Relaxed surfaces of Pb2MoWO8 (I-4)

Miller indices refer to the conventional cell with roughly a = 5.4 Å, c = 11.9 Å. A slab's termination, or an adsorbate's site, needn't be the most stable one. Unless it was free, the lattice is the bulk crystal's, which may come from another functional.

A (001) slab (2 Mo, 16 O, 4 Pb and 2 W atoms), relaxed in r2SCAN+rVV10 with the first 8 atoms held:
24
Lattice="5.4411 0 0 0 5.4411 0 0 0 25.6711" pbc="T T F"
W 2.721 0 11.341
Pb 0 2.721 11.341
O 1.45 0.775 12.329
O 3.991 4.666 12.329
O 3.979 1.944 13.342
O 1.462 3.497 13.342
Pb 0 0 14.327
Mo 2.721 2.721 14.327
O 4.29 0.817 7.511
O 1.151 4.624 7.511
Mo 0 0 8.518
Pb 2.721 2.721 8.488
O 0.892 1.294 9.444
O 4.549 4.147 9.444
O 3.519 1.288 10.367
O 1.923 4.153 10.367
O 1.918 1.449 15.299
O 3.523 3.993 15.299
O 4.552 1.416 16.23
O 0.889 4.025 16.23
Pb 2.721 0 17.206
W 0 2.721 17.152
O 1.164 1.9 18.17
O 4.277 3.541 18.17

A (100) slab (4 Mo, 32 O, 8 Pb and 4 W atoms), relaxed in r2SCAN+rVV10:
48
Lattice="5.4411 0 0 0 11.9449 0 0 0 25.4435" pbc="T T F"
O 1.761 7.946 7.842
O 3.541 10.297 7.794
O 0.82 10.627 7.807
O 4.495 1.015 7.856
Pb 2.888 2.564 8.616
Pb 0.191 6.389 8.608
W 2.805 9.072 8.761
Mo 0.081 11.833 8.762
O 1.492 0.908 9.347
O 4.217 8.057 9.333
O 0.803 3.944 9.889
O 3.518 5.032 9.907
O 2.068 9.778 10.271
O 4.788 11.13 10.265
O 4.113 2.073 10.501
O 1.392 6.894 10.495
W 0.002 3.08 11.221
Mo 2.716 5.888 11.222
Pb 0.05 9.02 11.468
Pb 2.761 11.887 11.461
O 1.179 2.058 12.065
O 3.879 6.904 12.059
O 4.621 4.125 12.413
O 1.896 4.843 12.403
O 3.541 10.097 13.031
O 0.825 10.816 13.04
O 4.282 0.932 13.384
O 1.542 8.031 13.379
Pb 2.671 3.047 13.975
Pb 5.401 5.915 13.983
W 2.719 9.052 14.223
Mo 0.004 11.86 14.221
O 1.329 0.922 14.948
O 4.048 8.046 14.942
O 0.653 3.806 15.173
O 3.373 5.157 15.179
O 4.643 11.004 15.537
O 1.918 9.917 15.555
O 3.944 2.085 16.11
O 1.228 6.881 16.096
W 5.356 3.1 16.683
Mo 2.639 5.86 16.682
Pb 2.53 0.416 16.835
Pb 5.274 8.536 16.828
O 0.96 1.974 17.601
O 4.621 4.325 17.65
O 1.9 4.654 17.637
O 3.667 6.987 17.587

A (101) slab (3 Mo, 24 O, 6 Pb and 3 W atoms), relaxed in r2SCAN+rVV10 with the first 12 atoms held:
36
Lattice="5.4411 0 0 -2.7206 6.5629 0 0 0 28.3569" pbc="T T F"
Pb 0 3.18 12.322
O 1.45 5.319 12.445
O 0.775 0.76 12.812
O 3.497 1.677 13.244
W 2.721 5.897 13.56
O -1.45 4.677 13.855
O 1.462 3.27 14.499
Mo 2.721 2.052 14.797
O 1.946 6.269 15.126
O 1.944 0.634 15.534
O 3.979 2.626 15.912
Pb 0 4.769 16.035
O 4.444 0.901 7.437
Pb 0.103 5.438 7.56
O 0.771 3.121 7.95
O 3.569 4.031 8.363
W 0.117 1.604 8.597
O 1.477 0.419 8.815
O 1.356 5.486 9.504
Mo 2.699 4.312 9.848
O -0.724 1.844 10.17
O 1.985 2.855 10.583
O -1.541 4.93 10.987
Pb 2.76 0.495 11.087
Pb -0.04 0.889 17.27
O 1.536 3.02 17.38
O -1.999 5.106 17.764
O 0.711 6.106 18.182
W 2.739 3.646 18.526
O 4.076 2.46 18.86
O 1.246 0.979 19.533
Mo -0.136 6.335 19.745
O 1.839 3.923 20.02
O -0.819 4.82 20.355
Pb -0.058 2.547 20.785
O 3.685 0.436 20.906

A (112) slab (4 Mo, 32 O, 8 Pb and 4 W atoms), relaxed in r2SCAN+rVV10 with the first 21 atoms held:
48
Lattice="7.1044 0 0 0 7.6949 0 0 0 27.9372" pbc="T T F"
O 4.378 2.409 11.536
O 6.628 4.188 11.679
O 4.009 5.286 12.109
Pb 5.021 0 12.356
W 1.469 1.924 12.356
Mo 5.021 3.847 12.356
Pb 1.469 5.771 12.356
O 2.489 0.477 12.596
O 6.959 1.573 13.037
O 2.109 3.37 13.185
O 6.442 6.122 13.839
O 5.069 3.507 14.098
O 2.294 6.256 14.77
O 4.544 0.341 14.914
O 1.925 1.439 15.343
Mo 2.937 0 15.59
Pb 6.489 1.924 15.59
Pb 2.937 3.847 15.59
W 6.489 5.771 15.59
O 0.405 4.325 15.83
O 4.876 5.421 16.271
O 3.408 5.884 7.556
O 6.442 6.334 8.453
O 1.606 0.351 8.589
O 6.081 1.529 8.949
Mo 0.004 0.07 9.221
Pb 3.607 1.792 9.223
Pb 7.026 3.966 9.201
W 3.595 5.741 9.247
O 4.706 4.336 9.532
O 1.992 5.249 9.908
O 4.097 7.348 9.991
O 1.438 2.299 10.608
O 0.057 7.383 10.976
O 0.037 7.226 16.423
O 4.359 2.244 16.978
O 2.97 7.335 17.33
O 0.294 2.276 17.958
O 2.413 4.361 18.042
O 6.804 5.262 18.392
Pb 0.812 0.14 18.718
W 4.387 1.862 18.739
Mo 0.813 3.875 18.697
Pb 4.488 5.628 18.752
O 5.422 0.41 19.039
O 2.762 1.573 19.357
O 5.031 3.309 19.528
O 0.978 3.743 20.372
